Relaxed structures: P63/mmc Mg(0001) on I41/amd Mo2N(100)

12 cells of Mg(0001) on 3 of Mo2N(100), with [11-20] along [011]; the film is strained by +3.3% and −4.7% in the plane and +0.2% along its normal. The learned potential PET-MAD placed the film on the substrate, for up to three pairs of terminations. DFT then relaxed up to 6 Å on each side of the interface, with the rest of the substrate held and the rest of the film rigid, and the same atoms of each slab alone.

The interface (Mg60Mo72N36), relaxed in r2SCAN+rVV10:
168
Lattice="4.2552 7.9133 0 -8.5105 7.9133 0 0 0 38.4" pbc="T T F"
N -4.256 5.768 7.488
N -0.001 5.768 7.488
N -6.383 8.066 7.489
N -2.128 8.066 7.489
N 2.127 8.066 7.489
N -4.256 13.681 7.488
Mo -6.382 5.973 7.78
Mo -2.127 5.973 7.78
Mo 2.128 5.973 7.78
Mo -4.257 7.865 7.783
Mo -0.002 7.865 7.783
Mo -4.257 15.778 7.783
Mo -2.128 2.135 7.888
Mo 0.002 3.792 7.887
Mo -6.383 10.048 7.888
Mo -2.128 10.048 7.888
Mo -4.253 11.705 7.887
Mo 0.002 11.705 7.887
Mo -4.259 6.005 9.741
Mo -0.004 6.005 9.741
Mo -6.379 7.835 9.738
Mo -2.124 7.835 9.738
Mo 2.131 7.835 9.738
Mo -4.259 13.918 9.741
Mo 0.001 1.75 9.88
N -2.129 2.045 9.874
N 0 3.882 9.872
Mo -2.125 4.178 9.876
Mo 2.13 4.178 9.876
Mo -4.255 9.664 9.88
Mo 0.001 9.664 9.88
N -6.384 9.958 9.874
N -2.129 9.958 9.874
N -4.255 11.795 9.872
N 0 11.795 9.872
Mo -2.125 12.092 9.876
N -4.261 5.954 11.889
N -0.006 5.954 11.889
N -6.385 7.891 11.888
N -2.129 7.891 11.888
N 2.126 7.892 11.888
N -4.261 13.868 11.889
Mo 0.003 0.13 11.981
Mo -2.129 2.078 11.976
Mo 0.001 3.855 11.977
Mo -2.128 5.805 11.981
Mo 2.127 5.805 11.981
Mo -4.252 8.043 11.981
Mo 0.003 8.043 11.981
Mo -6.384 9.991 11.976
Mo -2.129 9.991 11.976
Mo -4.254 11.769 11.977
Mo 0.001 11.769 11.977
Mo -2.128 13.719 11.981
Mo -6.389 7.847 14.05
Mo 2.118 7.845 14.047
Mo -4.245 13.915 14.046
Mo 0.002 1.842 14.076
N -2.127 2.011 14.074
N 0 3.918 14.075
Mo -2.13 4.087 14.079
Mo 2.125 4.09 14.077
Mo -4.248 5.995 14.051
Mo 0.005 5.999 14.05
Mo -2.134 7.853 14.052
Mo -4.253 9.759 14.079
Mo 0.002 9.751 14.078
N -6.383 9.927 14.075
N -2.126 9.934 14.073
N -4.254 11.835 14.075
N -0.002 11.827 14.073
Mo -2.129 12.011 14.075
Mo 0.004 0.133 16.197
Mo -2.127 2.06 16.236
Mo -0.003 3.854 16.247
Mo -2.123 5.787 16.195
Mo 2.122 5.794 16.198
N -4.249 5.974 16.217
N -0.004 5.955 16.221
N -6.377 7.893 16.224
N -2.131 7.874 16.215
N 2.127 7.877 16.207
Mo -0.005 8.041 16.19
Mo -4.26 8.059 16.196
Mo -6.38 9.992 16.247
Mo -2.137 9.979 16.236
Mo -4.259 11.78 16.237
Mo 0.011 11.783 16.237
Mo -2.122 13.722 16.191
N -4.256 13.876 16.207
Mo -2.126 4.087 18.244
Mo 0.001 9.716 18.245
Mo -4.255 9.756 18.246
Mo -2.128 12.054 18.246
Mo 0.004 1.775 18.27
N 0 3.922 18.309
Mo 2.121 4.143 18.265
Mo -4.238 6.04 18.297
Mo -0.024 6.06 18.313
Mo -6.361 7.773 18.319
Mo -2.141 7.82 18.293
Mo 2.123 7.751 18.294
N -6.384 9.909 18.311
N -2.127 9.935 18.304
N 2.131 9.868 18.308
N 0.001 11.838 18.303
N -4.259 11.886 18.309
Mo -4.252 14.002 18.292
Mg -4.097 3.818 20.5
Mg -0.063 3.936 20.498
Mg -6.173 5.864 20.533
Mg -2.155 5.938 20.509
Mg 1.937 6.078 20.544
Mg -4.198 7.927 20.515
Mg -0.196 7.992 20.527
Mg 2.221 9.617 20.518
Mg -6.341 9.881 20.502
Mg -2.256 10.056 20.5
Mg -4.353 12.141 20.517
Mg -4.109 15.635 20.557
Mg -3.964 5.713 23.125
Mg -0.468 5.747 23.13
Mg -2.344 8.234 23.124
Mg 1.16 3.069 23.249
Mg -2.07 3.22 23.18
Mg -5.776 8.231 23.177
Mg -4.197 10.775 23.208
Mg 0.879 8.394 23.286
Mg -1.035 10.937 23.256
Mg -2.903 13.51 23.314
Mg -0.359 0.498 23.36
Mg 2.637 5.658 23.353
Mg -3.648 3.859 25.808
Mg -0.457 3.859 25.808
Mg -5.421 6.497 25.808
Mg -2.23 6.497 25.808
Mg 0.961 6.497 25.808
Mg -7.194 9.135 25.808
Mg -4.003 9.135 25.808
Mg -0.812 9.135 25.808
Mg 2.38 9.135 25.808
Mg -5.776 11.773 25.808
Mg -2.585 11.773 25.808
Mg -4.358 14.411 25.808
Mg -0.307 0.395 28.406
Mg -2.08 3.033 28.406
Mg 1.112 3.033 28.406
Mg -3.853 5.671 28.406
Mg -0.661 5.671 28.406
Mg 2.53 5.671 28.406
Mg -5.626 8.309 28.406
Mg -2.434 8.309 28.406
Mg 0.757 8.309 28.406
Mg -4.207 10.947 28.406
Mg -1.016 10.947 28.406
Mg -2.789 13.584 28.406
Mg -3.649 3.858 31.026
Mg -0.458 3.858 31.026
Mg -5.422 6.496 31.026
Mg -2.231 6.496 31.026
Mg 0.96 6.496 31.026
Mg -7.195 9.134 31.026
Mg -4.004 9.134 31.026
Mg -0.813 9.134 31.026
Mg 2.379 9.134 31.026
Mg -5.777 11.771 31.026
Mg -2.586 11.771 31.026
Mg -4.359 14.409 31.026

The strained slab of P63/mmc Mg(0001) alone (Mg60), relaxed in r2SCAN+rVV10:
60
Lattice="4.2552 7.9133 0 -8.5105 7.9133 0 0 0 24" pbc="T T F"
Mg -3.638 3.864 6.787
Mg -0.446 3.861 6.795
Mg -5.409 6.5 6.794
Mg -2.221 6.504 6.791
Mg 0.968 6.501 6.787
Mg -7.183 9.137 6.787
Mg -3.995 9.143 6.786
Mg -0.802 9.142 6.787
Mg 2.388 9.139 6.784
Mg -5.769 11.778 6.793
Mg -2.575 11.779 6.786
Mg -4.351 14.413 6.787
Mg -0.304 0.411 9.403
Mg -2.077 3.045 9.406
Mg 1.119 3.046 9.412
Mg -3.845 5.684 9.41
Mg -0.658 5.682 9.406
Mg 2.532 5.69 9.404
Mg -5.62 8.325 9.407
Mg -2.433 8.325 9.405
Mg 0.758 8.321 9.405
Mg -4.2 10.964 9.408
Mg -1.012 10.963 9.403
Mg -2.785 13.602 9.406
Mg -3.639 3.866 11.998
Mg -0.447 3.866 11.998
Mg -5.412 6.503 11.998
Mg -2.22 6.504 11.998
Mg 0.971 6.504 11.998
Mg -7.185 9.141 11.998
Mg -3.993 9.141 11.998
Mg -0.802 9.141 11.998
Mg 2.39 9.141 11.998
Mg -5.766 11.779 11.998
Mg -2.575 11.779 11.998
Mg -4.348 14.417 11.998
Mg -0.297 0.402 14.596
Mg -2.07 3.039 14.596
Mg 1.122 3.04 14.596
Mg -3.843 5.677 14.596
Mg -0.652 5.677 14.596
Mg 2.54 5.677 14.596
Mg -5.616 8.315 14.596
Mg -2.424 8.315 14.596
Mg 0.767 8.315 14.596
Mg -4.197 10.953 14.596
Mg -1.006 10.953 14.596
Mg -2.779 13.591 14.596
Mg -3.64 3.865 17.215
Mg -0.448 3.865 17.215
Mg -5.413 6.502 17.215
Mg -2.221 6.502 17.215
Mg 0.97 6.502 17.215
Mg -7.186 9.14 17.215
Mg -3.994 9.14 17.215
Mg -0.803 9.14 17.215
Mg 2.389 9.14 17.215
Mg -5.767 11.778 17.215
Mg -2.576 11.778 17.215
Mg -4.349 14.415 17.215
